Relaxed structures from a DFT study of an O vacancy near the interface of amorphous Al2O3 on amorphous InGaZnO4

They can include metastable forms and reference structures, such as a clean host or a free molecule. Learned potentials proposed many of the starting structures, and made any amorphous part.

A reaction's end (Al52Ga20HIn20O157Zn20, charge +1), relaxed in r2SCAN:
270
Lattice="11 0 0 0 11 0 0 0 25.6374" pbc="T T T"
O 7.574 9.477 0.244
Ga 8.285 3.728 0.339
O 0.27 9.914 0.26
In 2.568 3.95 0.5
Zn 6.925 0.247 0.674
Zn 3.543 0.538 0.668
O 5.715 7.181 0.684
Ga 5.702 5.296 1.088
O 8.958 5.305 1.121
In 10.931 6.134 1.149
In 3.572 7.497 1.094
O 1.38 7.707 1.146
In 9.405 9.073 1.089
O 5.875 3.224 1.195
O 3.846 5.37 1.345
O 3.099 2.204 1.633
O 3.356 9.809 1.592
O 9.056 2.648 1.662
Zn 10.964 2.889 1.654
O 0.407 0.969 1.76
Zn 1.479 9.634 1.842
O 0.911 4.476 2.187
O 5.861 0.298 2.368
O 8.815 10.559 2.533
Ga 5.836 2.12 2.602
O 9.65 7.509 2.572
O 6.407 5.524 2.902
Zn 8.487 5.727 3.006
Ga 10.386 0.295 3.119
O 4.317 7.684 3.094
Ga 2.866 2.016 3.422
O 0.425 9.714 3.506
In 4.321 9.869 3.468
Zn 8.873 2.85 3.577
O 1.104 6.713 3.773
O 7.146 2.115 3.915
O 4.612 2.69 3.913
Zn 4.979 4.682 3.969
Ga 1.342 4.858 3.972
Ga 10.771 7.965 3.978
O 2.969 0.364 4.159
In 6.101 7.311 4.249
In 7.426 10.916 4.196
O 1.637 2.979 4.34
O 9.328 4.528 4.346
Zn 2.936 7.108 4.331
O 6.085 9.36 4.421
O 10.085 1.415 4.544
O 3.209 5.155 4.598
Zn 1.641 10.21 5.001
O 2.996 8.862 5.129
O 7.893 6.814 5.168
Ga 5.721 2.385 5.524
Zn 0.138 2.855 5.634
O 8.749 10.06 5.618
O 6.108 4.227 5.685
O 10.651 8.097 5.784
O 0.837 4.833 5.894
O 6.532 0.831 5.968
O 4.974 6.859 6.026
In 8.277 4.879 6.133
In 2.76 3.997 6.373
O 4.144 2.345 6.626
Zn 0.307 6.485 6.65
In 9.802 0.462 6.668
In 8.673 8.198 6.656
O 0.886 10.704 6.723
In 3.936 8.355 6.924
Zn 2.761 0.849 7.103
O 9.868 2.532 7.108
Zn 5.436 5.379 7.143
O 1.56 2.443 7.161
O 9.459 6.222 7.447
O 4.183 10.384 7.389
O 1.791 7.615 7.545
O 7.008 8.813 7.815
Ga 0.803 9.207 7.807
In 6.425 10.859 7.76
O 3.924 4.544 8.128
O 8.429 0.495 8.323
In 8.043 2.752 8.365
O 10.097 8.955 8.472
O 6.045 1.931 8.634
Ga 4.335 2.649 8.557
In 0.316 2.878 8.791
O 5.938 5.964 9.052
O 4.291 8.237 9.086
O 3.293 1.089 9.152
H 6.779 5.571 9.329
Zn 9.546 5.609 9.255
O 1.952 9.607 9.318
Ga 3.893 10.158 9.288
O 10.996 0.945 9.472
Zn 2.237 7.553 9.45
O 9.529 3.765 9.652
In 6.368 8.222 9.699
O 5.696 10.416 9.895
O 1.673 3.846 10.014
Zn 1.654 0.347 10.147
Ga 4.448 5.213 10.144
Ga 9.871 8.056 10.08
O 0.086 6.661 10.211
O 8.222 7.113 10.184
In 9.294 0.221 10.315
O 4.472 3.352 10.373
Zn 6.019 1.41 10.557
O 7.929 1.754 10.62
O 3.02 6.388 10.691
Ga 2.833 2.944 11.226
O 9.731 9.434 11.291
In 1.135 5.281 11.578
O 2.123 1.341 11.688
O 5.333 5.92 11.73
O 3.399 9.377 11.735
In 9.117 2.985 11.756
Ga 4.196 7.507 11.862
Zn 7.524 6.391 11.956
O 5.904 8.446 11.965
O 5.155 1.248 12.246
O 10.946 3.628 12.286
Zn 5.039 10.337 12.332
O 8.11 4.674 12.415
O 2.803 4.228 12.519
O 10.028 1.008 12.57
Ga 0.841 1.236 12.982
Ga 9.802 8.977 13.104
O 8.298 7.814 13.208
Zn 4.341 4.938 13.345
O 0.545 8.275 13.326
Ga 2.299 9.134 13.259
O 3.282 7.372 13.427
O 0.518 5.628 13.586
Ga 5.905 2.078 13.665
O 7.771 2.239 13.719
Ga 6.682 8.471 13.79
O 5.857 3.896 13.938
O 1.482 10.735 13.853
O 6.243 10.229 14.039
Al 0.047 4.003 14.088
Al 7.72 4.127 14.051
O 0.867 2.433 14.326
Al 0.622 7.003 14.591
O 9.507 9.986 14.592
In 9.275 1.109 14.761
O 9.396 3.824 14.832
O 7.441 5.636 15.023
O 3.111 9.255 15.037
O 5.716 7.64 15.21
O 4.118 5.718 15.285
Al 3.638 7.531 15.276
O 5.312 1.494 15.353
O 10.195 7.278 15.573
Al 1.935 10.454 15.598
O 1.967 6.793 15.66
Al 6.16 10.962 15.654
O 3.048 3.413 15.785
Al 5.804 5.732 15.818
O 0.658 4.28 15.982
Al 2.438 5.069 16.034
Al 8.638 6.524 16.033
Al 1.383 2.522 16.057
Al 9.828 9.012 16.077
O 7.804 0.347 16.197
O 2.235 1.007 16.279
O 8.173 8.279 16.333
O 0.479 9.678 16.345
Al 4.571 2.789 16.396
O 10.493 1.891 16.464
Al 9.769 3.583 16.661
O 5.727 4.132 16.741
O 5.516 9.774 16.776
Al 6.507 8.249 16.93
O 8.043 2.834 17.235
O 8.908 5.17 17.171
O 3.935 7.681 17.262
O 6.628 6.419 17.359
Al 7.254 4.355 17.615
O 2.73 10.184 17.681
Al 7.879 1.171 17.766
O 2.488 5.234 17.809
Al 4.183 9.322 17.842
O 4.28 1.965 17.913
O 1.519 2.603 18.025
Al 2.623 1.07 18.125
Al 0.99 9.605 18.059
Al 2.723 6.889 18.322
O 10.303 3.537 18.477
O 1.363 7.967 18.542
O 10.17 9.117 18.513
O 6.466 0.552 18.633
Al 10.868 1.808 18.63
Al 1.148 4.323 18.641
O 9.305 0.83 18.744
O 6.734 8.526 18.705
O 0.862 0.226 18.811
O 0.108 5.765 18.88
Al 7.192 6.81 19.146
Al 9.444 5.069 19.209
O 7.455 4.769 19.322
O 8.933 6.859 19.315
Al 10.688 7.46 19.261
Al 5.105 1.541 19.462
O 4.538 9.359 19.628
Al 9.465 10.313 19.641
Al 6.367 9.99 19.791
O 3.323 0.914 19.872
O 3.446 6.747 19.932
O 1.875 4.252 20.335
O 5.939 6.41 20.349
O 0.439 1.935 20.429
O 5.981 2.823 20.45
O 7.981 10.191 20.506
Al 0.966 0.215 20.705
Al 4.828 7.78 20.743
Al 6.145 4.644 20.793
O 2.066 9.776 20.847
O 5.551 0.375 20.869
O 9.759 4.729 20.936
Al 3.75 10.505 20.937
O 0.1 7.5 20.99
Al 2.94 5.488 21.058
O 10.439 10.376 21.067
Al 1.288 3.01 21.475
O 6.184 8.8 21.456
O 4.369 4.592 21.641
Al 6.588 1.676 21.82
Al 0.04 5.804 21.808
Al 1.656 8.188 21.773
O 3.6 8.23 22.017
Al 7.581 9.628 22.134
O 1.807 6.287 22.151
O 8.26 2.352 22.253
O 7.184 4.869 22.303
Al 8.871 4.206 22.394
O 0.989 0.491 22.52
O 2.684 2.473 22.504
O 0.412 3.975 22.635
O 3.859 10.942 22.757
Al 4.136 3.388 22.925
Al 10.601 10.254 22.864
O 6.97 0.111 23.004
O 9.051 9.088 22.987
O 5.606 2.418 23.131
O 9.777 5.956 23.089
Al 2.458 0.865 23.305
O 0.76 8.871 23.281
O 5.02 6.437 23.634
Al 4.137 7.905 23.647
Al 6.577 5.759 23.722
Al 5.339 10.828 23.744
Al 9.269 7.476 23.768
Al 8.705 1.733 23.874
O 9.997 0.536 24.189
O 9.305 3.549 24.219
O 7.575 7.168 24.206
Al 0.093 3.93 24.335
O 5.354 9.123 24.264
O 4.057 3.483 24.697
O 2.821 8.045 24.783
O 2.134 0.537 24.965
Al 5.713 2.655 25.026
Al 1.037 8.4 25.021
O 6.688 4.6 25.104
O 5.194 0.816 25.231
O 7.505 1.952 25.189
O 0.994 5.147 25.213
O 10.256 7.668 25.24
Al 6.554 8.221 25.218
O 0.568 2.578 25.365
Al 0.432 0.744 25.517

A reaction's end (Al52Ga20HIn20O157Zn20, charge +1), relaxed in r2SCAN:
270
Lattice="11 0 0 0 11 0 0 0 25.6374" pbc="T T T"
O 7.538 9.474 0.239
O 0.276 9.9 0.253
Ga 8.286 3.719 0.355
In 2.509 3.892 0.462
Zn 6.929 0.254 0.702
Zn 3.541 0.523 0.689
O 5.704 7.158 0.711
Ga 5.774 5.277 1.046
In 9.385 9.091 1.05
In 3.556 7.489 1.086
O 1.376 7.69 1.149
O 5.867 3.217 1.163
O 8.903 5.303 1.194
In 10.903 6.132 1.202
O 3.864 5.279 1.387
O 3.071 2.197 1.645
O 3.346 9.79 1.607
O 9.037 2.623 1.669
Zn 10.941 2.876 1.658
O 0.393 0.959 1.752
Zn 1.457 9.61 1.853
O 0.881 4.454 2.195
O 5.854 0.338 2.396
O 9.585 7.568 2.541
O 8.782 10.59 2.486
Ga 5.824 2.167 2.608
O 6.266 5.403 2.952
Ga 10.358 0.288 3.106
Zn 8.479 5.799 3.088
O 4.191 7.582 3.099
Zn 4.309 4.771 3.269
Ga 2.808 2.013 3.438
O 0.395 9.717 3.516
In 4.275 9.817 3.497
Zn 8.876 2.847 3.589
O 0.917 6.685 3.717
O 7.114 2.184 3.938
O 4.549 2.799 3.857
Ga 10.661 7.998 3.988
Ga 1.021 4.834 4.057
In 7.37 10.878 4.141
O 2.952 0.359 4.163
In 6.011 7.192 4.231
O 1.555 2.965 4.349
O 9.562 4.515 4.267
Zn 2.723 7.118 4.302
O 6.085 9.249 4.287
O 10.05 1.384 4.546
O 2.991 5.188 4.568
H 6.253 4.541 4.877
O 7.914 6.682 5.002
Zn 1.613 10.214 5.026
O 2.953 8.839 5.11
Ga 5.636 2.342 5.452
O 8.698 10.031 5.564
Zn 0.187 2.705 5.698
O 6.261 4.155 5.776
O 10.59 8.06 5.79
O 6.389 0.738 5.865
O 0.746 4.856 6.014
O 4.976 6.812 6.04
In 8.584 4.807 6.14
In 2.738 4.06 6.37
O 4.104 2.355 6.55
In 8.614 8.16 6.592
In 9.761 0.416 6.654
O 0.848 10.715 6.731
Zn 0.277 6.537 6.815
In 3.887 8.307 6.923
Zn 2.761 0.891 7.107
O 9.767 2.56 7.067
O 1.53 2.487 7.207
Zn 5.548 5.486 7.285
O 4.129 10.369 7.341
O 9.347 6.286 7.519
O 1.788 7.66 7.591
In 6.38 10.812 7.701
O 6.97 8.76 7.753
Ga 0.836 9.265 7.902
O 3.985 4.54 8.017
O 8.407 0.412 8.292
O 6.054 1.944 8.55
In 8.06 2.602 8.464
Ga 4.358 2.719 8.513
O 10.134 8.963 8.521
In 0.227 3.068 8.79
O 4.289 8.253 9.043
O 3.343 1.163 9.104
Zn 8.34 5.536 9.087
O 6.185 5.889 9.118
O 1.986 9.727 9.346
Ga 3.891 10.165 9.256
O 10.936 1.098 9.451
O 9.372 3.9 9.608
Zn 2.252 7.54 9.557
In 6.369 8.133 9.656
O 5.695 10.425 9.816
Zn 1.647 0.53 10.035
O 1.669 3.924 9.992
Ga 9.993 7.941 10.078
Ga 4.771 5.253 10.242
In 9.347 0.15 10.326
O 4.535 3.395 10.349
O 8.294 7.146 10.255
O 0.487 6.935 10.376
Zn 6.012 1.366 10.507
O 7.95 1.698 10.58
O 3.277 6.369 10.674
Ga 2.864 3.029 11.172
O 9.77 9.372 11.283
O 2.156 1.414 11.637
In 1.166 5.324 11.597
In 9.137 2.983 11.702
O 3.415 9.353 11.752
O 5.489 5.926 11.898
Ga 4.252 7.5 11.899
O 5.926 8.48 11.941
Zn 7.554 6.369 12.012
O 5.188 1.23 12.219
O 10.963 3.635 12.261
Zn 5.03 10.33 12.338
O 8.143 4.636 12.433
O 10.056 1.005 12.505
O 2.818 4.25 12.524
Ga 0.871 1.253 12.923
Ga 9.819 8.96 13.089
O 8.315 7.796 13.244
Ga 2.298 9.111 13.246
Zn 4.362 4.922 13.373
O 3.294 7.349 13.439
O 0.555 8.272 13.384
O 0.511 5.617 13.611
Ga 5.925 2.042 13.654
O 7.791 2.201 13.707
Ga 6.692 8.468 13.778
O 1.503 10.746 13.806
O 5.871 3.853 13.962
O 6.245 10.219 14.044
Al 0.041 3.985 14.072
Al 7.732 4.088 14.057
O 0.831 2.398 14.322
Al 0.624 6.986 14.623
O 9.517 9.988 14.571
In 9.306 1.106 14.746
O 9.403 3.784 14.842
O 7.455 5.606 15.031
O 3.092 9.241 15.04
O 5.724 7.628 15.207
O 5.323 1.475 15.349
O 4.126 5.702 15.301
Al 3.64 7.519 15.277
O 10.2 7.267 15.605
Al 1.914 10.455 15.551
O 1.976 6.773 15.682
Al 6.176 10.95 15.656
O 3.052 3.39 15.775
Al 5.816 5.719 15.817
O 0.663 4.255 15.989
Al 2.447 5.046 16.037
Al 8.635 6.517 16.043
Al 1.383 2.502 16.05
Al 9.825 9.012 16.056
O 7.822 0.334 16.196
O 2.234 0.985 16.273
O 8.174 8.28 16.33
O 0.475 9.685 16.337
Al 4.583 2.774 16.384
O 10.506 1.872 16.488
Al 9.784 3.569 16.664
O 5.732 4.121 16.75
O 5.521 9.768 16.779
Al 6.508 8.242 16.924
O 8.055 2.822 17.239
O 8.92 5.157 17.179
O 3.945 7.674 17.263
O 6.645 6.412 17.355
Al 7.263 4.34 17.612
O 2.738 10.181 17.712
Al 7.891 1.158 17.762
O 2.498 5.214 17.813
Al 4.186 9.315 17.841
O 4.289 1.949 17.903
O 1.531 2.586 18.027
Al 0.995 9.601 18.048
Al 2.631 1.056 18.12
Al 2.722 6.878 18.308
O 10.317 3.527 18.482
O 1.366 7.959 18.532
O 10.178 9.11 18.521
O 6.476 0.544 18.635
Al 10.874 1.792 18.62
Al 1.154 4.305 18.639
O 6.736 8.517 18.705
O 0.859 0.212 18.82
O 9.307 0.821 18.756
O 0.121 5.756 18.89
Al 7.197 6.802 19.141
Al 9.453 5.061 19.198
O 7.455 4.759 19.32
O 8.939 6.849 19.311
Al 10.694 7.455 19.252
Al 5.111 1.534 19.454
O 4.547 9.352 19.633
Al 9.471 10.303 19.644
Al 6.374 9.985 19.784
O 3.332 0.916 19.875
O 3.444 6.74 19.924
O 1.877 4.237 20.338
O 5.941 6.404 20.346
O 0.439 1.922 20.435
O 5.98 2.816 20.455
O 7.985 10.173 20.509
Al 0.965 0.204 20.707
Al 4.828 7.774 20.733
Al 6.149 4.637 20.779
O 5.559 0.368 20.87
O 9.757 4.721 20.931
O 2.075 9.77 20.859
Al 3.757 10.507 20.931
Al 2.938 5.481 21.048
O 0.1 7.496 20.988
O 10.44 10.364 21.077
Al 1.285 3 21.476
O 6.181 8.785 21.473
O 4.371 4.594 21.644
Al 6.583 1.665 21.822
Al 0.035 5.799 21.794
Al 1.657 8.176 21.769
O 3.598 8.195 22.018
O 1.8 6.27 22.147
Al 7.581 9.617 22.136
O 8.258 2.343 22.264
O 7.188 4.86 22.294
Al 8.874 4.192 22.386
O 0.989 0.476 22.532
O 2.682 2.466 22.511
O 0.397 3.959 22.637
O 3.862 10.929 22.758
Al 4.133 3.386 22.921
Al 10.605 10.24 22.868
O 6.966 0.097 23.013
O 9.051 9.081 22.998
O 5.601 2.412 23.134
O 9.775 5.943 23.088
Al 2.462 0.853 23.306
O 0.761 8.852 23.285
Al 4.129 7.878 23.644
Al 6.587 5.753 23.704
O 5.022 6.415 23.68
Al 9.268 7.465 23.768
Al 5.336 10.802 23.752
Al 8.7 1.722 23.883
O 9.998 0.531 24.203
O 9.299 3.542 24.239
O 7.572 7.163 24.211
Al 0.077 3.941 24.335
O 5.328 9.1 24.279
O 4.05 3.483 24.698
O 2.813 8.002 24.784
O 2.142 0.537 24.973
Al 5.701 2.62 25.016
Al 1.026 8.37 25.022
O 6.715 4.605 25.093
O 5.183 0.796 25.237
O 7.495 1.939 25.191
O 0.968 5.156 25.229
O 10.248 7.649 25.245
Al 6.536 8.202 25.222
O 0.584 2.585 25.362
Al 0.437 0.736 25.513

A reaction's end (Al52Ga20HIn20O157Zn20, charge +1), relaxed in r2SCAN:
270
Lattice="11 0 0 0 11 0 0 0 25.6374" pbc="T T T"
O 7.527 9.486 0.217
O 0.279 9.899 0.236
Ga 8.298 3.729 0.306
In 2.527 3.894 0.475
Zn 6.96 0.276 0.727
Zn 3.548 0.541 0.717
O 5.679 7.176 0.677
Ga 5.759 5.29 1.008
In 9.377 9.098 1.008
O 8.926 5.311 1.128
In 3.554 7.499 1.084
O 5.863 3.226 1.156
In 10.912 6.135 1.202
O 1.375 7.697 1.151
O 3.865 5.288 1.397
O 9.066 2.624 1.602
Zn 10.968 2.877 1.63
O 3.326 9.81 1.637
O 0.396 0.955 1.726
O 3.082 2.209 1.696
Zn 1.436 9.618 1.853
O 0.902 4.448 2.193
O 5.837 0.382 2.408
O 8.732 10.637 2.406
O 9.546 7.588 2.513
Ga 5.807 2.22 2.632
O 6.294 5.465 2.866
Ga 10.317 0.293 3.042
Zn 8.405 5.83 2.983
O 4.147 7.587 3.106
Zn 4.369 4.805 3.299
Ga 2.827 2.054 3.499
Zn 8.872 2.88 3.496
O 0.34 9.726 3.506
In 4.206 9.821 3.544
O 0.849 6.696 3.712
O 7.13 2.251 3.925
O 4.569 2.866 3.905
Ga 1.038 4.846 4.037
Ga 10.591 8.014 3.984
In 7.273 10.89 4.073
O 2.915 0.387 4.212
O 9.546 4.559 4.154
In 5.939 7.162 4.244
Zn 2.656 7.133 4.271
O 6.013 9.242 4.316
O 1.56 2.988 4.422
O 10.075 1.434 4.463
O 2.981 5.216 4.551
O 7.872 6.723 4.934
Zn 1.538 10.258 5.035
O 2.85 8.845 5.107
O 8.652 10.014 5.406
Ga 5.75 2.51 5.509
Zn 0.074 2.877 5.746
O 6.372 0.798 5.817
O 10.488 8.062 5.796
In 8.465 4.792 5.937
O 0.728 4.883 5.995
O 6.475 4.123 6.107
O 4.938 6.819 6.072
In 9.635 0.532 6.391
In 2.72 4.052 6.353
In 8.491 8.147 6.486
O 4.109 2.383 6.555
O 0.679 10.743 6.698
O 9.368 2.798 6.773
Zn 0.184 6.534 6.794
In 3.781 8.288 6.912
Zn 2.749 0.95 7.079
O 1.409 2.496 7.211
Zn 5.524 5.429 7.297
O 4.063 10.385 7.275
O 9.218 6.162 7.388
O 1.649 7.697 7.599
In 6.306 10.835 7.619
O 6.979 8.809 7.748
Ga 0.733 9.325 7.904
O 3.915 4.525 8.023
O 8.421 0.448 8.089
H 7.389 4.298 8.4
Ga 4.389 2.729 8.53
O 6.058 1.873 8.58
In 8.087 2.564 8.55
O 10.066 9.043 8.668
In 0.356 3.048 8.944
O 4.171 8.305 9.01
O 3.312 1.176 9.089
Zn 8.463 5.445 9.098
O 5.951 6.071 9.133
Ga 3.848 10.206 9.191
O 1.927 9.759 9.324
O 10.951 1.089 9.521
O 9.539 3.778 9.633
Zn 2.212 7.591 9.568
In 6.289 8.131 9.622
O 5.679 10.387 9.74
In 9.354 10.895 9.954
Zn 1.653 0.496 10.135
O 1.81 3.915 10.053
O 8.297 7.049 10.22
Ga 9.973 7.885 10.172
Ga 4.702 5.289 10.27
O 4.591 3.418 10.35
O 0.471 6.885 10.367
Zn 6.101 1.253 10.51
O 8.068 1.495 10.546
O 3.22 6.412 10.724
Ga 2.973 2.99 11.24
O 9.747 9.364 11.312
In 1.243 5.314 11.623
O 2.203 1.397 11.694
In 9.208 2.802 11.751
O 3.387 9.368 11.788
O 5.474 5.941 11.927
Ga 4.24 7.521 11.928
O 5.908 8.504 11.911
Zn 7.551 6.279 11.989
O 5.217 1.232 12.197
O 10.99 3.648 12.248
O 8.16 4.529 12.367
Zn 4.994 10.336 12.383
O 2.894 4.238 12.555
O 10.135 1.039 12.748
Ga 0.955 1.26 13.033
Ga 9.813 8.951 13.115
O 8.312 7.756 13.205
Ga 2.304 9.111 13.301
Zn 4.409 4.94 13.409
O 0.563 8.269 13.399
O 3.301 7.351 13.473
O 0.593 5.606 13.633
Ga 5.945 2.041 13.651
O 7.804 2.172 13.711
Ga 6.7 8.448 13.744
O 1.552 10.743 13.89
O 5.907 3.848 13.972
Al 0.083 3.981 14.05
Al 7.777 4.061 14.03
O 6.248 10.2 14.035
O 1.014 2.502 14.332
Al 0.661 6.981 14.64
O 9.508 9.935 14.61
In 9.324 1.067 14.78
O 9.453 3.777 14.823
O 7.495 5.585 15.011
O 3.144 9.234 15.077
O 5.76 7.617 15.199
O 5.331 1.46 15.339
O 4.159 5.701 15.325
Al 3.678 7.512 15.304
O 10.228 7.239 15.611
Al 1.976 10.439 15.632
Al 6.189 10.936 15.646
O 2.006 6.778 15.714
O 3.092 3.406 15.827
Al 5.858 5.694 15.812
Al 8.66 6.495 16.044
Al 1.433 2.519 16.078
O 0.682 4.265 16.071
Al 2.475 5.053 16.069
Al 9.856 8.977 16.084
O 7.828 0.316 16.202
O 2.275 0.996 16.301
Al 4.616 2.761 16.396
O 8.207 8.249 16.356
O 0.504 9.664 16.361
O 10.555 1.865 16.467
Al 9.842 3.569 16.654
O 5.773 4.098 16.748
O 5.547 9.757 16.779
Al 6.533 8.228 16.919
O 8.095 2.796 17.23
O 8.943 5.137 17.179
O 6.669 6.397 17.347
O 3.981 7.667 17.282
Al 7.301 4.308 17.61
O 2.756 10.165 17.698
Al 7.911 1.141 17.764
O 2.535 5.216 17.843
Al 4.215 9.311 17.845
O 4.323 1.934 17.915
Al 2.658 1.055 18.137
O 1.558 2.579 18.056
Al 1.012 9.587 18.073
Al 2.752 6.88 18.324
O 10.335 3.51 18.491
O 10.195 9.094 18.532
O 6.501 0.529 18.647
Al 10.899 1.784 18.633
Al 1.17 4.306 18.629
O 1.389 7.95 18.559
O 9.335 0.804 18.749
O 6.752 8.504 18.705
O 0.886 0.203 18.832
O 0.132 5.747 18.886
Al 7.213 6.786 19.132
Al 9.471 5.044 19.2
O 7.473 4.738 19.318
O 8.952 6.832 19.316
Al 10.707 7.438 19.261
Al 5.135 1.516 19.463
O 4.565 9.347 19.636
Al 9.488 10.292 19.649
Al 6.395 9.97 19.786
O 3.356 0.9 19.883
O 3.468 6.741 19.941
O 1.887 4.241 20.34
O 5.96 6.391 20.341
O 0.454 1.913 20.45
O 5.993 2.804 20.458
O 8.004 10.166 20.515
Al 0.981 0.199 20.719
Al 4.851 7.765 20.737
Al 6.163 4.625 20.77
O 5.58 0.353 20.881
O 9.776 4.707 20.935
O 2.085 9.764 20.859
Al 3.773 10.488 20.943
O 0.11 7.482 20.995
Al 2.955 5.476 21.052
O 10.456 10.358 21.081
Al 1.304 3.002 21.474
O 6.204 8.772 21.474
O 4.385 4.582 21.642
Al 6.593 1.657 21.822
Al 0.057 5.785 21.801
Al 1.671 8.17 21.765
O 3.615 8.217 22.014
Al 7.594 9.614 22.141
O 1.825 6.275 22.153
O 8.264 2.336 22.254
O 7.198 4.854 22.287
Al 8.879 4.183 22.379
O 1.004 0.461 22.547
O 2.693 2.458 22.509
O 0.436 3.975 22.638
O 3.877 10.932 22.764
Al 4.142 3.378 22.92
Al 10.617 10.23 22.869
O 6.987 0.097 23.023
O 9.065 9.076 23
O 5.604 2.395 23.137
O 9.788 5.933 23.09
Al 2.477 0.851 23.313
O 0.771 8.843 23.28
Al 4.133 7.886 23.639
Al 6.591 5.759 23.684
O 5.026 6.422 23.653
Al 9.277 7.455 23.76
Al 5.349 10.814 23.761
Al 8.699 1.707 23.87
O 10.003 0.527 24.198
O 9.316 3.532 24.215
O 7.576 7.166 24.201
Al 0.094 3.949 24.329
O 5.329 9.108 24.265
O 4.055 3.481 24.698
O 2.819 8.006 24.784
O 2.164 0.541 24.983
Al 5.704 2.612 25.02
Al 1.031 8.368 25.015
O 6.715 4.612 25.075
O 7.498 1.948 25.178
O 0.981 5.158 25.237
O 10.257 7.648 25.236
Al 6.533 8.211 25.201
O 5.191 0.796 25.254
O 0.609 2.587 25.344
Al 0.448 0.737 25.493
